Relaxed structures from a DFT study of these cases:
- W on Ga's site with added H near the interface of amorphous HfO2 on amorphous InGaZnO4
- W on Ga's site near the interface of amorphous HfO2 on amorphous InGaZnO4

They can include metastable forms and reference structures, such as a clean host or a free molecule. Learned potentials proposed many of the starting structures, and made any amorphous part.

A periodic cell (Ga19Hf40In20O160WZn20, charge +3), relaxed in HSE06:
260
Lattice="11 0 0 0 11 0 0 0 26.3517" pbc="T T T"
O 7.814 1.067 0.073
O 5.994 8.42 0.115
In 1.671 9.335 0.24
O 4.335 5.726 0.418
O 5.15 0.089 0.474
Ga 0.822 4.339 0.732
O 3.383 8.296 0.662
In 9.48 2.153 0.879
O 10.346 5.611 0.872
Zn 5.201 2.022 0.99
O 0.162 7.973 1.137
O 7.627 9.779 1.527
O 7.156 5.443 1.649
Zn 6.937 7.51 1.583
In 4.816 9.563 1.815
In 1.869 1.045 1.905
In 9.672 9.524 1.874
O 0.721 10.298 1.877
O 0.761 2.852 2.007
O 1.807 5.375 1.997
Zn 7.23 0.581 2.092
O 3.625 2.165 2.205
Ga 8.969 5.515 2.213
In 3.59 6.616 2.153
O 8.738 7.442 2.32
O 6.542 2.411 2.401
Ga 0.626 6.786 2.487
O 9.219 3.684 2.609
O 9.196 0.927 2.687
Zn 6.132 4.231 2.782
O 5.299 7.732 2.777
O 3.206 10.457 2.83
Zn 2.922 3.795 2.899
O 1.982 7.819 3.147
O 5.856 10.819 3.445
O 4.504 4.904 3.487
O 10.44 5.93 3.638
Ga 1.66 9.615 3.57
Zn 4.264 0.96 3.683
Zn 8.136 2.476 3.778
In 0.089 3.859 3.778
O 10.237 9.281 3.938
O 1.223 0.564 4.108
O 7.639 5.923 4.53
In 9.059 7.578 4.513
In 10.183 0.361 4.57
O 1.982 3.978 4.611
In 5.756 7.044 4.688
Ga 6.824 10.296 4.889
O 7.203 8.548 5.036
O 6.886 3.173 5.116
O 3.678 6.755 5.071
O 10.239 2.603 5.171
O 8.205 0.522 5.301
O 3.791 1.704 5.406
O 2.059 9.387 5.462
In 3.644 4.727 5.573
Ga 7.287 4.759 5.911
In 2.046 0.612 6.049
Zn 5.512 2.096 6.04
Ga 3.011 7.987 6.19
O 6.019 0.04 6.41
O 5.646 5.515 6.363
O 9.931 7.486 6.442
O 10.963 10.728 6.498
Zn 0.387 8.779 6.644
O 4.722 8.475 6.827
Ga 10.71 3.003 6.893
Ga 7.806 0.94 7.085
O 0.136 4.712 7.39
O 8.371 4.915 7.415
Ga 9.854 6.052 7.533
O 1.824 7.396 7.455
Ga 4.874 10.148 7.514
O 1.087 1.899 7.592
O 3.276 4.216 7.627
O 6.559 2.225 7.714
Zn 5.612 6.96 7.708
O 3.152 10.793 7.707
O 9.273 2.142 7.758
Zn 1.8 5.547 8.058
O 8.436 10.66 8.276
In 10.459 0.378 8.408
Zn 2.316 2.573 8.878
In 7.912 3.424 8.91
O 7.083 7.349 8.887
O 0.668 9.569 8.873
O 4.509 6.31 9.146
Ga 4.381 4.449 9.206
Ga 2.42 9.974 9.181
O 5.631 10.457 9.173
O 10.317 6.627 9.293
Zn 5.679 1.423 9.351
In 7.583 9.207 9.392
O 4.147 2.606 9.649
O 3.722 8.786 9.827
O 6.222 4.433 9.916
O 2.403 5.249 10.011
Ga 0.017 8.254 10.007
O 7.268 1.899 10.339
O 10.386 0.877 10.38
Ga 3.177 6.98 10.372
O 2.842 0.045 10.616
O 9.029 3.925 10.64
O 9.391 8.991 10.573
Ga 9.689 5.64 10.742
In 6.347 6.434 10.651
O 1.67 2.558 10.805
O 1.534 7.821 11
W 4.678 9.881 11.142
O 6.25 8.962 11.208
In 8.603 0.681 11.321
Zn 0.96 0.548 11.504
Ga 1.771 4.273 11.53
O 5.198 0.549 11.604
O 8.284 6.495 11.556
In 3.579 1.956 11.672
Zn 6.984 3.369 11.715
O 4.54 6.728 11.703
O 0.095 5.104 11.813
O 3.575 4.051 12.193
In 10.025 3.233 12.511
In 9.089 8.456 12.584
O 3.829 9.372 12.577
O 0.55 9.89 12.557
O 8.194 2.135 12.858
O 8.352 10.457 12.924
Ga 3.958 5.638 13.047
Ga 1.431 8.305 12.955
O 0.039 1.534 13.076
O 6.393 4.584 13.082
O 10.787 7.429 13.321
O 2.94 1.031 13.446
O 1.298 3.881 13.505
O 2.349 6.65 13.462
Zn 7.917 5.786 13.586
O 7.816 7.642 13.902
Zn 10.602 10.761 13.947
O 9.534 4.629 13.962
Hf 0.458 5.687 14.151
Zn 6.476 8.774 14.282
Zn 3.443 10.277 14.429
Hf 1.565 2.093 14.457
Hf 7.684 0.948 14.557
O 4.446 5.647 14.819
O 5.877 2.152 14.912
O 2 8.857 14.894
O 4.732 8.539 15.002
Hf 5.856 4.213 15.107
O 9.32 0.017 15.328
O 6.621 10.431 15.318
O 0.912 0.358 15.595
O 8.562 2.385 15.74
O 7.397 5.266 15.734
Hf 3.247 7.261 15.676
O 2.896 2.746 15.827
O 0.172 2.901 15.794
O 10.296 6.02 15.819
O 1.756 5.712 15.86
Hf 9.3 4.27 16.114
O 4.099 10.857 16.185
Hf 4.617 1.736 16.548
Hf 10.196 1.293 16.661
Hf 1.018 9.652 16.814
Hf 5.565 9.396 16.853
O 5.28 3.787 16.96
O 7.195 8.129 17.045
O 10.523 8.224 17.138
O 2.037 7.87 17.273
Hf 1.8 3.473 17.439
Hf 0.49 6.422 17.445
O 4.453 7.713 17.366
O 10.878 4.33 17.622
O 10.403 10.613 17.822
O 8.429 4.665 17.9
Hf 7.044 6.111 17.87
O 5.809 1.391 18.066
Hf 8.858 8.847 18.165
O 2.223 10.3 18.22
O 9.312 2.004 18.325
O 3.428 2.444 18.327
O 0.995 1.923 18.355
O 2.046 5.248 18.574
O 7.832 10.509 18.59
O 5.058 9.84 18.771
Hf 3.335 8.559 19.045
Hf 5.246 3.313 19.108
O 5.82 5.288 19.093
O 8.154 7.185 19.15
Hf 9.819 3.787 19.321
O 10.525 6.113 19.331
Hf 2.493 0.894 19.618
Hf 9.543 0.439 19.684
O 1.497 7.868 19.779
Hf 6.209 0.271 19.852
O 9.847 9.131 19.96
O 6.793 2.57 20.185
O 4.481 1.314 20.383
Hf 1.296 5.833 20.388
O 8.551 4.767 20.482
O 0.458 0.263 20.568
O 4.117 7.557 20.608
O 2.874 10.005 20.597
O 0.4 4.037 20.689
O 9.652 2.228 20.781
O 4.262 3.958 20.771
Hf 9.177 6.644 20.928
O 8.009 0.218 20.992
Hf 0.644 9.216 21.104
O 2.222 2.083 21.295
O 5.912 9.925 21.525
Hf 4.483 5.801 21.731
Hf 7.458 3.61 21.772
O 0.028 7.046 21.774
Hf 0.339 2.239 21.874
O 7.882 7.839 21.866
O 2.4 5.946 22.045
O 6.405 5.317 22.14
Hf 4.062 2.38 22.285
Hf 4.065 9.293 22.262
Hf 7.826 9.787 22.426
O 1.983 8.729 22.602
O 10.031 9.594 22.574
O 3.947 0.272 22.835
O 8.814 5.553 22.836
O 6.072 2.494 22.895
O 4.969 7.436 23.094
O 4.034 4.328 23.216
O 8.617 2.892 23.28
O 0.563 0.822 23.451
O 0.325 3.393 23.526
Hf 7.174 6.738 23.538
Hf 1.423 7.015 23.489
O 8.449 0.094 24.048
O 7.181 8.751 24.123
O 3.193 2.147 24.28
Hf 9.623 4.402 24.359
Hf 10.339 10.434 24.401
O 3.887 9.31 24.497
O 6.059 0.321 24.564
Hf 7.223 2.016 24.593
O 10.991 6.035 24.579
O 2.869 6.393 24.718
O 5.807 5.853 24.834
Hf 4.066 0.281 24.866
O 0.55 8.634 24.909
Hf 1.147 2.078 25
Hf 3.932 4.365 25.19
O 8.42 6.352 25.236
Hf 4.509 7.46 25.302
O 8.179 3.605 25.629
O 5.495 3.078 25.726
Hf 7.222 10.038 25.792
O 10.743 0.809 25.925
O 10.686 3.339 25.942
Hf 10.085 7.272 25.878
O 9.249 9.243 25.904
O 2.197 3.707 26.009
O 2.33 0.402 26.125
Zn 6.824 4.888 26.186

A periodic cell (Ga19Hf40In20O160WZn20, charge +3), relaxed in HSE06:
260
Lattice="11 0 0 0 11 0 0 0 26.3517" pbc="T T T"
O 7.833 1.051 0.072
O 6.009 8.417 0.125
In 1.688 9.332 0.232
O 4.349 5.713 0.421
O 5.159 0.091 0.478
Ga 0.854 4.336 0.723
O 3.395 8.287 0.657
In 9.494 2.154 0.858
O 10.378 5.612 0.864
Zn 5.204 2.022 0.992
O 0.179 7.97 1.138
O 7.643 9.773 1.534
Zn 6.943 7.491 1.583
O 7.166 5.432 1.662
In 4.829 9.557 1.806
In 1.881 1.042 1.889
In 9.686 9.518 1.865
O 0.733 10.293 1.875
O 0.788 2.852 2.001
O 1.82 5.369 2.008
Zn 7.241 0.581 2.078
In 3.596 6.614 2.136
O 3.637 2.161 2.217
Ga 8.989 5.511 2.185
O 8.745 7.432 2.322
O 6.563 2.417 2.383
Ga 0.635 6.781 2.488
O 9.241 3.684 2.591
O 9.214 0.931 2.673
Zn 6.143 4.225 2.818
O 5.3 7.728 2.778
O 3.213 10.449 2.821
Zn 2.937 3.794 2.906
O 1.99 7.812 3.154
O 5.858 10.824 3.434
O 4.51 4.914 3.507
O 10.444 5.927 3.638
Ga 1.668 9.614 3.558
Zn 4.251 0.941 3.689
Zn 8.154 2.474 3.751
In 0.1 3.859 3.76
O 10.235 9.28 3.941
O 1.232 0.562 4.108
In 9.046 7.576 4.503
In 10.193 0.363 4.554
O 1.986 3.964 4.62
O 7.614 5.935 4.553
In 5.741 7.039 4.684
Ga 6.826 10.298 4.874
O 7.19 8.55 5.039
O 6.884 3.185 5.076
O 3.671 6.76 5.108
O 10.243 2.614 5.16
O 8.207 0.538 5.266
O 3.785 1.673 5.425
O 2.055 9.394 5.455
In 3.624 4.733 5.588
Ga 7.269 4.754 5.915
Zn 5.521 2.098 5.994
In 2.037 0.593 6.062
Ga 2.993 8.002 6.206
O 6.021 0.05 6.393
O 5.614 5.472 6.384
O 9.914 7.499 6.44
O 10.966 10.731 6.505
Zn 0.367 8.79 6.613
O 4.699 8.488 6.84
Ga 10.717 3.035 6.873
Ga 7.832 0.978 7.043
O 0.127 4.739 7.409
O 8.365 4.923 7.41
Ga 9.835 6.074 7.54
O 1.797 7.448 7.484
Ga 4.862 10.172 7.492
O 1.077 1.915 7.58
O 9.282 2.17 7.736
O 6.574 2.255 7.667
O 3.227 4.257 7.659
Zn 5.553 6.947 7.686
O 3.13 10.762 7.751
Zn 1.772 5.604 8.108
O 8.466 10.687 8.209
In 10.477 0.418 8.414
Zn 2.314 2.631 8.829
O 7.09 7.345 8.777
In 7.922 3.436 8.894
O 0.682 9.647 8.968
O 5.644 10.461 9.142
Ga 4.384 4.454 9.206
O 4.483 6.319 9.177
Zn 5.686 1.427 9.275
O 10.295 6.659 9.302
In 7.608 9.209 9.256
Ga 2.461 9.927 9.256
O 4.147 2.595 9.579
O 6.209 4.453 9.928
Ga 10.967 8.305 10.031
O 3.748 8.748 9.973
O 2.358 5.266 10.07
O 7.265 1.909 10.28
O 10.305 0.952 10.378
Ga 3.15 6.958 10.478
O 8.993 3.943 10.644
In 6.352 6.514 10.566
O 9.326 9.024 10.561
Ga 9.674 5.656 10.747
O 3.034 10.973 10.676
O 1.662 2.518 10.785
O 1.482 7.853 11.02
O 6.355 8.964 11.071
W 4.791 9.915 11.163
In 8.53 0.673 11.315
Zn 0.854 0.701 11.528
O 8.239 6.478 11.528
O 5.321 0.593 11.564
In 3.597 1.897 11.599
Ga 1.749 4.247 11.573
Zn 6.928 3.36 11.662
O 4.565 6.701 11.744
O 0.052 5.101 11.834
O 3.594 3.939 12.084
In 9.892 3.26 12.537
O 0.54 10.013 12.515
In 8.827 8.447 12.551
O 4.321 9.445 12.805
O 8.075 2.141 12.862
Ga 4.5 5.288 12.88
Ga 1.212 8.356 12.935
O 8.344 10.494 12.948
O 10.978 1.627 13.128
O 6.234 4.541 13.058
O 10.562 7.497 13.293
O 2.9 1.058 13.393
O 1.324 3.944 13.494
O 2.114 6.773 13.503
O 7.332 7.671 13.649
Zn 7.764 5.83 13.657
Zn 10.559 10.795 13.941
O 9.433 4.686 13.951
Hf 0.338 5.714 14.114
Zn 6.042 8.896 14.071
Hf 1.576 2.17 14.447
Zn 3.294 10.403 14.422
Hf 7.663 0.951 14.602
O 4.317 5.533 14.696
O 1.952 8.955 14.798
O 5.86 2.184 15.075
Hf 5.731 4.205 15.313
Hf 3.053 7.154 15.336
O 4.708 8.294 15.344
O 6.566 10.4 15.254
O 9.306 0.049 15.35
O 0.935 0.381 15.578
O 7.328 5.264 15.605
O 8.605 2.431 15.734
O 2.958 2.765 15.821
O 0.256 2.917 15.822
O 1.68 5.633 15.834
O 10.254 6.059 15.834
Hf 9.155 4.373 16.164
O 4.093 10.802 16.151
Hf 4.565 1.625 16.625
Hf 10.227 1.33 16.669
Hf 1.112 9.67 16.793
Hf 5.698 9.253 16.879
O 7.369 8.123 17.011
O 2.261 7.848 17.139
O 5.273 3.989 17.178
O 10.664 8.239 17.157
Hf 1.761 3.451 17.421
Hf 0.545 6.416 17.444
O 10.806 4.342 17.624
O 4.957 7.5 17.846
O 10.434 10.616 17.806
O 8.243 4.756 17.905
O 5.848 1.446 18.085
Hf 6.74 6.272 18.137
Hf 8.939 8.82 18.169
O 2.272 10.281 18.227
O 0.975 1.894 18.331
O 9.289 2.008 18.323
O 3.412 2.389 18.317
O 2.025 5.212 18.55
O 7.873 10.467 18.583
O 5.069 9.912 18.715
Hf 3.461 8.516 19.042
Hf 5.205 3.276 19.203
Hf 9.743 3.818 19.302
O 10.505 6.149 19.31
O 8.046 7.263 19.256
O 5.727 5.33 19.549
Hf 2.493 0.856 19.642
Hf 9.574 0.441 19.666
O 1.572 7.819 19.7
Hf 6.243 0.267 19.849
O 9.911 9.068 19.965
O 6.799 2.555 20.217
O 4.498 1.309 20.378
Hf 1.296 5.809 20.38
O 8.527 4.802 20.497
O 0.474 0.241 20.551
O 2.891 9.976 20.593
O 0.367 4.034 20.652
O 4.183 7.628 20.678
O 9.635 2.237 20.773
O 4.136 3.873 20.803
Hf 9.196 6.669 20.939
O 8.05 0.193 20.975
Hf 0.711 9.182 21.064
O 2.213 2.044 21.315
O 5.942 9.935 21.516
Hf 4.588 5.752 21.608
O 0.085 7.036 21.749
Hf 7.501 3.583 21.794
Hf 0.332 2.253 21.868
O 7.901 7.835 21.901
O 2.471 5.945 21.983
O 6.441 5.256 22.232
Hf 4.066 2.356 22.313
Hf 4.109 9.246 22.265
Hf 7.853 9.785 22.433
O 2.019 8.705 22.593
O 10.06 9.585 22.566
O 3.963 0.247 22.838
O 8.868 5.561 22.838
O 6.101 2.464 22.899
O 5.025 7.406 23.097
O 4.085 4.315 23.204
O 8.655 2.885 23.304
O 0.567 0.833 23.44
O 0.355 3.407 23.514
Hf 1.485 6.979 23.457
Hf 7.199 6.724 23.56
O 8.474 0.088 24.045
O 7.206 8.748 24.139
O 3.217 2.136 24.291
Hf 9.647 4.416 24.371
Hf 10.369 10.427 24.384
O 3.917 9.285 24.496
O 6.081 0.306 24.57
Hf 7.243 2.004 24.601
O 0.042 6.033 24.569
O 2.909 6.364 24.706
Hf 4.087 0.255 24.862
O 5.848 5.846 24.872
O 0.583 8.634 24.898
Hf 1.165 2.079 24.988
Hf 3.957 4.361 25.166
O 8.471 6.335 25.237
Hf 4.542 7.44 25.296
O 5.525 3.074 25.729
O 8.21 3.591 25.651
Hf 7.248 10.026 25.794
O 10.766 0.81 25.918
O 10.717 3.34 25.935
Hf 10.129 7.276 25.86
O 9.278 9.239 25.904
O 2.222 3.702 26
O 2.348 0.39 26.12
Zn 6.817 4.832 26.216

A periodic cell (Ga19Hf40In20O160WZn20, charge +2, net moment 1 μB), relaxed in HSE06:
260
Lattice="11 0 0 0 11 0 0 0 26.3517" pbc="T T T"
O 7.822 1.07 0.071
O 6 8.41 0.113
In 1.681 9.325 0.239
O 4.337 5.724 0.419
O 5.154 0.087 0.47
Ga 0.819 4.335 0.731
O 3.391 8.288 0.663
In 9.492 2.144 0.894
O 10.338 5.597 0.873
Zn 5.213 2.024 1.005
O 0.169 7.965 1.133
O 7.614 9.777 1.522
Zn 6.94 7.494 1.586
O 7.15 5.42 1.677
In 4.824 9.56 1.813
In 1.864 1.039 1.905
In 9.67 9.548 1.867
O 0.729 10.288 1.866
O 0.749 2.845 2.001
O 1.81 5.372 1.988
Zn 7.241 0.58 2.094
O 3.623 2.158 2.197
Ga 8.966 5.502 2.222
In 3.601 6.606 2.17
O 8.748 7.441 2.299
O 6.558 2.397 2.417
Ga 0.629 6.778 2.481
O 9.234 0.865 2.645
O 9.207 3.66 2.636
O 5.309 7.733 2.779
O 3.204 10.446 2.821
Zn 2.923 3.784 2.898
Zn 6.169 4.215 2.888
O 1.98 7.814 3.139
O 5.842 10.816 3.434
O 4.492 4.894 3.488
O 10.437 5.922 3.627
Ga 1.656 9.61 3.567
Zn 4.251 0.949 3.682
Zn 8.13 2.45 3.834
In 0.087 3.853 3.785
O 10.248 9.286 3.929
O 1.223 0.571 4.093
O 7.643 5.958 4.522
In 9.071 7.59 4.501
In 10.183 0.358 4.566
O 1.979 3.991 4.599
In 5.765 7.116 4.718
Ga 6.813 10.333 4.887
O 3.679 6.795 5.037
O 7.233 8.597 5.016
O 6.808 3.263 5.077
O 8.162 0.636 5.219
O 10.226 2.591 5.168
O 3.778 1.699 5.392
O 2.049 9.393 5.455
In 3.642 4.777 5.554
Ga 7.274 4.816 5.918
In 2.036 0.62 6.045
Zn 5.478 2.133 6.046
Ga 3.013 8.003 6.188
O 6.012 0.06 6.413
O 5.664 5.62 6.371
O 9.949 7.48 6.42
O 10.967 10.752 6.484
Zn 0.382 8.793 6.658
O 4.731 8.51 6.796
Ga 10.696 2.988 6.898
Ga 7.799 0.964 7.055
O 0.148 4.705 7.322
O 8.366 4.939 7.413
O 1.825 7.386 7.435
Ga 9.875 6.043 7.506
Ga 4.882 10.162 7.54
O 1.073 1.899 7.602
O 3.299 4.239 7.576
O 6.546 2.243 7.694
Zn 5.647 7.043 7.747
O 3.148 10.802 7.687
O 9.246 2.156 7.761
Zn 1.804 5.533 8.031
O 8.46 10.571 8.053
In 10.411 0.359 8.415
O 0.658 9.54 8.835
Zn 2.272 2.547 8.919
In 7.878 3.452 8.92
O 7.042 7.525 8.971
O 4.473 6.35 9.101
Ga 4.356 4.482 9.184
Ga 2.395 10.007 9.159
O 5.54 10.497 9.238
Zn 5.626 1.453 9.336
O 10.369 6.561 9.262
In 7.643 9.365 9.529
O 4.103 2.633 9.64
O 3.683 8.808 9.815
O 6.196 4.5 9.864
O 2.413 5.221 9.983
Ga 0.074 8.186 9.98
O 10.283 0.862 10.389
O 7.161 1.997 10.356
Ga 3.181 6.973 10.352
O 2.722 0.093 10.596
O 9.074 3.91 10.598
O 9.495 8.857 10.615
Ga 9.705 5.629 10.732
In 6.356 6.473 10.651
O 1.614 2.573 10.82
O 1.56 7.771 11.001
W 4.588 9.87 11.178
In 8.416 0.574 11.265
O 6.094 8.945 11.415
Zn 0.865 0.512 11.484
Ga 1.768 4.282 11.529
O 8.285 6.442 11.559
O 5.118 0.528 11.67
In 3.521 1.945 11.67
O 4.532 6.696 11.685
Zn 6.908 3.345 11.753
O 0.1 5.107 11.831
O 3.581 4.043 12.173
In 9.976 3.182 12.455
O 3.584 9.356 12.543
In 9.177 8.437 12.622
O 0.554 9.883 12.592
O 8.155 2.076 12.838
Ga 1.505 8.331 12.947
Ga 3.967 5.619 13.046
O 8.48 10.447 13.018
O 0.038 1.544 13.096
O 6.388 4.574 13.098
O 10.86 7.424 13.352
O 2.954 1.045 13.481
O 1.345 3.885 13.514
O 2.384 6.654 13.493
Zn 7.939 5.772 13.562
O 9.544 4.59 13.949
O 7.834 7.631 13.887
Zn 10.518 10.773 13.916
Hf 0.474 5.667 14.141
Zn 6.463 8.775 14.169
Zn 3.432 10.286 14.425
Hf 1.56 2.094 14.456
Hf 7.708 0.929 14.57
O 4.457 5.631 14.822
O 5.895 2.144 14.935
O 2.014 8.862 14.936
O 4.739 8.528 14.958
Hf 5.868 4.207 15.12
O 6.621 10.404 15.272
O 9.32 0 15.402
O 0.918 0.364 15.621
O 8.586 2.381 15.74
O 7.41 5.26 15.741
Hf 3.248 7.252 15.66
O 2.903 2.737 15.842
O 0.188 2.907 15.815
O 10.308 6.007 15.81
O 1.769 5.699 15.872
Hf 9.316 4.261 16.108
O 4.122 10.847 16.181
Hf 4.62 1.728 16.548
Hf 10.22 1.287 16.678
Hf 5.583 9.37 16.805
Hf 1.036 9.648 16.808
O 5.284 3.785 16.973
O 7.221 8.126 17.046
O 10.537 8.221 17.131
O 4.472 7.701 17.34
O 2.055 7.859 17.287
Hf 1.811 3.47 17.442
Hf 0.502 6.418 17.437
O 10.89 4.332 17.633
O 8.444 4.661 17.902
Hf 7.061 6.108 17.867
O 10.427 10.607 17.853
O 5.821 1.394 18.071
Hf 8.877 8.848 18.16
O 2.247 10.297 18.218
O 9.322 2.002 18.339
O 3.437 2.438 18.338
O 1.005 1.925 18.374
O 2.061 5.245 18.58
O 7.856 10.511 18.594
O 5.087 9.826 18.742
Hf 3.356 8.557 19.03
Hf 5.26 3.31 19.108
O 5.836 5.288 19.095
O 8.168 7.184 19.149
Hf 9.828 3.787 19.323
O 10.54 6.121 19.333
Hf 2.504 0.892 19.617
Hf 9.554 0.438 19.692
Hf 6.217 0.256 19.836
O 1.517 7.87 19.788
O 9.855 9.108 19.971
O 6.809 2.58 20.189
O 4.498 1.308 20.387
Hf 1.308 5.836 20.384
O 8.567 4.774 20.487
O 0.47 0.257 20.576
O 4.131 7.55 20.599
O 2.897 10 20.594
O 0.41 4.039 20.693
O 9.662 2.228 20.792
O 4.271 3.956 20.772
Hf 9.189 6.654 20.922
O 8.012 0.214 20.993
Hf 0.655 9.211 21.102
O 2.234 2.079 21.3
O 5.918 9.915 21.52
Hf 4.491 5.8 21.727
Hf 7.474 3.613 21.775
O 0.037 7.047 21.781
Hf 0.352 2.245 21.877
O 7.887 7.835 21.87
O 2.409 5.948 22.046
O 6.412 5.315 22.143
Hf 4.075 2.377 22.284
Hf 4.074 9.291 22.259
Hf 7.832 9.784 22.426
O 1.991 8.728 22.606
O 10.034 9.592 22.577
O 3.957 0.268 22.837
O 8.819 5.55 22.841
O 6.084 2.498 22.899
O 4.973 7.431 23.095
O 4.04 4.324 23.217
O 8.631 2.889 23.285
O 0.568 0.821 23.451
O 0.334 3.395 23.53
Hf 7.18 6.733 23.545
Hf 1.426 7.013 23.49
O 8.454 0.094 24.048
O 7.185 8.751 24.124
O 3.2 2.147 24.281
Hf 9.621 4.406 24.368
Hf 10.344 10.432 24.402
O 3.895 9.308 24.5
O 6.065 0.324 24.563
Hf 7.236 2.016 24.594
O 10.995 6.035 24.588
O 2.871 6.387 24.718
O 5.813 5.848 24.84
Hf 4.072 0.279 24.869
O 0.552 8.634 24.909
Hf 1.15 2.074 25
Hf 3.929 4.362 25.189
O 8.424 6.355 25.237
Hf 4.513 7.453 25.306
O 8.169 3.616 25.625
O 5.494 3.081 25.739
Hf 7.221 10.037 25.793
O 10.75 0.804 25.924
O 10.681 3.329 25.943
Hf 10.083 7.272 25.887
O 9.252 9.248 25.908
O 2.193 3.704 26.007
O 2.334 0.398 26.12
Zn 6.79 4.863 26.219
